Relaxed structures: Pm-3m MgAg(100) on Pca21 ZrO2(100)

5 cells of MgAg(100) on 2 of ZrO2(100), with [02-1] along [011]; the film is strained by −2.1% and −2.5% in the plane and +3.8% along its normal. The learned potential PET-MAD placed the film on the substrate, for up to three pairs of terminations. DFT then relaxed up to 6 Å on each side of the interface, with the rest of the substrate held and the rest of the film rigid, and the same atoms of each slab alone.

The interface (20 Ag, 20 Mg, 56 O and 28 Zr atoms), relaxed in r2SCAN+rVV10:
124
Lattice="5.0641 5.0854 0 -5.0641 5.0854 0 0 0 44.8" pbc="T T F"
O 0.026 3.837 6.653
O 0.026 8.922 6.653
O -2.555 6.23 6.835
O 2.509 6.23 6.835
Zr 1.216 2.555 7.602
Zr 1.216 7.64 7.602
Zr -1.234 5.036 7.758
Zr 3.831 5.036 7.758
O -2.325 3.485 8.457
O 2.74 3.485 8.457
O 0.097 1.267 8.714
O 0.097 6.352 8.714
O 0.111 3.8 9.251
O 0.111 8.885 9.251
O -2.299 5.948 9.58
O 2.765 5.948 9.58
Zr -1.213 2.543 10.199
Zr -1.213 7.628 10.199
Zr -3.875 5.065 10.487
Zr 1.19 5.065 10.487
O -2.859 3.311 11.082
O 2.206 3.311 11.082
O -0.178 1.264 11.501
O -0.178 6.349 11.501
O -0.184 3.803 11.822
O -0.184 8.888 11.822
O -2.889 5.795 12.293
O 2.175 5.795 12.293
Zr 1.179 2.551 12.829
Zr 1.179 7.636 12.829
Zr -1.179 5.094 13.153
Zr 3.885 5.094 13.153
O -2.175 3.252 13.69
O 2.889 3.252 13.69
O 0.195 1.272 14.217
O 0.195 6.357 14.217
O 0.195 3.814 14.402
O 0.195 8.9 14.402
O -2.175 5.795 14.929
O 2.889 5.795 14.929
Zr -1.179 2.551 15.465
Zr -1.179 7.636 15.465
Zr -3.885 5.094 15.789
Zr 1.179 5.094 15.789
O -2.889 3.252 16.326
O 2.175 3.252 16.326
O -0.195 1.272 16.853
O -0.195 6.357 16.853
O -0.195 3.814 17.037
O -0.195 8.9 17.037
O -2.889 5.795 17.565
O 2.175 5.795 17.565
Zr 1.179 2.551 18.101
Zr 1.179 7.636 18.101
Zr -1.179 5.094 18.425
Zr 3.885 5.094 18.425
O -2.175 3.252 18.961
O 2.889 3.252 18.961
O 0.186 6.346 19.44
O 0.19 1.256 19.453
O 0.204 3.811 19.712
O 0.196 8.883 19.75
O -2.226 5.851 20.181
O 2.86 5.859 20.177
Zr -1.154 2.528 20.734
Zr -1.171 7.596 20.742
Zr -3.885 5.074 21.076
Zr 1.228 5.098 21.08
O 2.301 3.345 21.647
O -2.638 3.514 21.739
O -0.199 1.199 22.048
O -0.159 6.321 21.997
O -0.091 3.738 22.366
O -0.12 8.831 22.589
O -2.884 5.922 22.842
O 2.198 5.874 22.889
Zr 1.292 2.564 23.383
Zr -1.583 4.58 23.462
Zr 0.827 7.243 23.671
Zr 3.939 5.151 23.753
O -2.514 3.139 24.444
O 2.426 3.741 24.482
O -0.396 5.792 24.558
O 0.034 1.583 24.666
Mg -1.959 2.537 26.276
Mg 2.089 4.405 26.361
Mg 0.932 1.371 26.484
Mg -0.856 5.714 26.496
Mg 0.038 8.645 26.546
Ag 0.029 3.524 28.036
Ag 1.184 6.572 28.021
Ag -2.877 4.527 28.051
Ag 3.994 5.586 28.082
Ag -2.069 7.578 28.132
Mg 0.061 8.607 29.738
Mg 1.024 1.459 29.778
Mg -1.965 2.532 29.805
Mg 2.052 4.523 29.801
Mg -0.918 5.579 29.78
Ag 0.051 3.523 31.448
Ag -2.987 4.54 31.448
Ag 4.103 5.557 31.448
Ag 1.064 6.574 31.448
Ag -1.974 7.591 31.448
Mg 1.064 1.489 33.153
Mg -1.974 2.506 33.153
Mg 2.077 4.54 33.153
Mg -0.962 5.557 33.153
Mg 0.051 8.608 33.153
Ag 0.05 3.524 34.832
Ag -2.989 4.541 34.832
Ag 4.101 5.559 34.832
Ag 1.063 6.575 34.832
Ag -1.976 7.593 34.832
Mg 1.063 1.489 36.552
Mg -1.976 2.506 36.552
Mg 2.076 4.54 36.552
Mg -0.963 5.557 36.552
Mg 0.05 8.608 36.552
Ag 0.05 3.523 38.185
Ag -2.989 4.54 38.185
Ag 4.101 5.558 38.185
Ag 1.063 6.575 38.185
Ag -1.976 7.592 38.185

The strained slab of Pm-3m MgAg(100) alone (20 Ag and 20 Mg atoms), relaxed in r2SCAN+rVV10:
40
Lattice="5.0641 5.0854 0 -5.0641 5.0854 0 0 0 25.6" pbc="T T F"
Mg 1.108 1.486 7.039
Mg -1.93 2.503 7.039
Mg 2.12 4.537 7.039
Mg -0.918 5.554 7.039
Mg 0.095 8.605 7.039
Ag 0.096 3.52 8.599
Ag -2.943 4.537 8.599
Ag 4.146 5.554 8.598
Ag 1.109 6.572 8.598
Ag -1.931 7.589 8.599
Mg 1.108 1.486 10.283
Mg -1.93 2.503 10.283
Mg 2.121 4.537 10.283
Mg -0.917 5.554 10.283
Mg 0.095 8.605 10.283
Ag 0.095 3.52 11.939
Ag -2.943 4.537 11.939
Ag 4.147 5.554 11.939
Ag 1.108 6.571 11.939
Ag -1.93 7.588 11.939
Mg 1.108 1.486 13.644
Mg -1.93 2.503 13.644
Mg 2.121 4.537 13.644
Mg -0.918 5.554 13.644
Mg 0.095 8.605 13.644
Ag 0.094 3.521 15.323
Ag -2.945 4.538 15.323
Ag 4.145 5.556 15.323
Ag 1.106 6.572 15.323
Ag -1.932 7.59 15.323
Mg 1.107 1.486 17.043
Mg -1.932 2.503 17.043
Mg 2.119 4.537 17.043
Mg -0.919 5.554 17.043
Mg 0.094 8.605 17.043
Ag 0.094 3.52 18.677
Ag -2.945 4.537 18.677
Ag 4.145 5.554 18.677
Ag 1.107 6.572 18.677
Ag -1.932 7.589 18.677

The interface (20 Ag, 20 Mg, 56 O and 28 Zr atoms), relaxed in r2SCAN+rVV10:
124
Lattice="5.0641 5.0854 0 -5.0641 5.0854 0 0 0 44.8" pbc="T T F"
O 0.026 3.837 6.514
O 0.026 8.922 6.514
O -2.555 6.23 6.696
O 2.509 6.23 6.696
Zr 1.216 2.555 7.463
Zr 1.216 7.64 7.463
Zr -1.234 5.036 7.619
Zr 3.831 5.036 7.619
O -2.325 3.485 8.318
O 2.74 3.485 8.318
O 0.097 1.267 8.575
O 0.097 6.352 8.575
O 0.111 3.8 9.112
O 0.111 8.885 9.112
O -2.299 5.948 9.441
O 2.765 5.948 9.441
Zr -1.213 2.543 10.06
Zr -1.213 7.628 10.06
Zr -3.875 5.065 10.348
Zr 1.19 5.065 10.348
O -2.859 3.311 10.943
O 2.206 3.311 10.943
O -0.178 1.264 11.361
O -0.178 6.349 11.361
O -0.184 3.803 11.683
O -0.184 8.888 11.683
O -2.889 5.795 12.154
O 2.175 5.795 12.154
Zr 1.179 2.551 12.69
Zr 1.179 7.636 12.69
Zr -1.179 5.094 13.014
Zr 3.885 5.094 13.014
O -2.175 3.252 13.55
O 2.889 3.252 13.55
O 0.195 1.272 14.078
O 0.195 6.357 14.078
O 0.195 3.814 14.262
O 0.195 8.9 14.262
O -2.175 5.795 14.79
O 2.889 5.795 14.79
Zr -1.179 2.551 15.326
Zr -1.179 7.636 15.326
Zr -3.885 5.094 15.65
Zr 1.179 5.094 15.65
O -2.889 3.252 16.186
O 2.175 3.252 16.186
O -0.195 1.272 16.714
O -0.195 6.357 16.714
O -0.195 3.814 16.898
O -0.195 8.9 16.898
O -2.889 5.795 17.426
O 2.175 5.795 17.426
Zr 1.179 2.551 17.962
Zr 1.179 7.636 17.962
Zr -1.179 5.094 18.286
Zr 3.885 5.094 18.286
O -2.175 3.252 18.822
O 2.889 3.252 18.822
O 0.187 1.263 19.306
O 0.188 6.348 19.299
O 0.175 3.814 19.608
O 0.179 8.893 19.61
O -2.201 5.834 20.046
O 2.863 5.846 20.049
Zr -1.19 2.529 20.629
Zr -1.19 7.607 20.616
Zr -3.862 5.078 20.93
Zr 1.208 5.091 20.917
O -2.788 3.368 21.547
O 2.252 3.351 21.484
O -0.122 1.264 21.886
O -0.114 6.357 21.864
O -0.115 3.818 22.378
O -0.132 8.921 22.397
O -2.768 5.964 22.678
O 2.296 5.96 22.714
Zr 1.283 2.532 23.292
Zr 1.133 7.523 23.339
Zr -1.287 4.994 23.55
Zr 3.899 5.159 23.586
O 2.665 3.622 24.215
O -2.601 3.593 24.289
O -0.094 6.32 24.45
O 0.04 1.448 24.469
Ag -3.695 4.476 26.327
Ag -1.479 8.679 26.384
Ag 0.217 2.66 26.481
Ag -0.678 5.492 26.563
Ag 2.445 6.512 26.552
Mg 4.482 5.51 28.129
Mg -2.692 6.595 28.074
Mg -1.693 3.571 28.203
Mg 1.405 4.492 28.15
Mg 0.365 7.622 28.15
Ag 0.37 2.477 29.815
Ag 3.4 3.513 29.829
Ag -0.633 5.593 29.813
Ag 2.403 6.559 29.807
Ag -3.678 4.558 29.866
Mg -1.653 3.524 31.48
Mg 1.385 4.541 31.48
Mg 4.424 5.558 31.48
Mg -2.666 6.575 31.48
Mg 0.372 7.592 31.48
Ag 0.372 2.507 33.185
Ag 3.411 3.524 33.185
Ag -3.679 4.541 33.185
Ag -0.64 5.558 33.185
Ag 2.398 6.575 33.185
Mg -1.653 3.523 34.854
Mg 1.385 4.54 34.854
Mg 4.424 5.557 34.854
Mg -2.666 6.574 34.854
Mg 0.372 7.592 34.854
Ag 0.373 2.509 36.572
Ag 3.411 3.526 36.572
Ag -3.679 4.543 36.572
Ag -0.64 5.56 36.572
Ag 2.398 6.577 36.572
Mg -1.653 3.524 38.187
Mg 1.386 4.541 38.187
Mg 4.425 5.558 38.187
Mg -2.665 6.575 38.187
Mg 0.373 7.593 38.187

The strained slab of Pm-3m MgAg(100) alone (20 Ag and 20 Mg atoms), relaxed in r2SCAN+rVV10:
40
Lattice="5.0641 5.0854 0 -5.0641 5.0854 0 0 0 25.6" pbc="T T F"
Ag 0.371 2.488 7.014
Ag 3.41 3.505 7.014
Ag -3.68 4.522 7.014
Ag -0.642 5.539 7.014
Ag 2.397 6.556 7.014
Mg -1.654 3.505 8.641
Mg 1.384 4.522 8.641
Mg 4.423 5.539 8.641
Mg -2.667 6.556 8.641
Mg 0.372 7.573 8.641
Ag 0.372 2.488 10.327
Ag 3.41 3.505 10.327
Ag -3.68 4.522 10.327
Ag -0.641 5.539 10.327
Ag 2.397 6.556 10.327
Mg -1.654 3.505 11.963
Mg 1.385 4.522 11.963
Mg 4.423 5.539 11.963
Mg -2.667 6.556 11.963
Mg 0.372 7.573 11.963
Ag 0.372 2.487 13.668
Ag 3.41 3.505 13.668
Ag -3.679 4.522 13.668
Ag -0.641 5.539 13.668
Ag 2.398 6.556 13.668
Mg -1.654 3.504 15.336
Mg 1.385 4.521 15.336
Mg 4.423 5.538 15.336
Mg -2.666 6.555 15.336
Mg 0.372 7.572 15.336
Ag 0.372 2.489 17.055
Ag 3.411 3.506 17.055
Ag -3.679 4.523 17.055
Ag -0.641 5.54 17.055
Ag 2.398 6.558 17.055
Mg -1.653 3.505 18.669
Mg 1.386 4.522 18.669
Mg 4.424 5.539 18.669
Mg -2.666 6.556 18.669
Mg 0.373 7.573 18.669
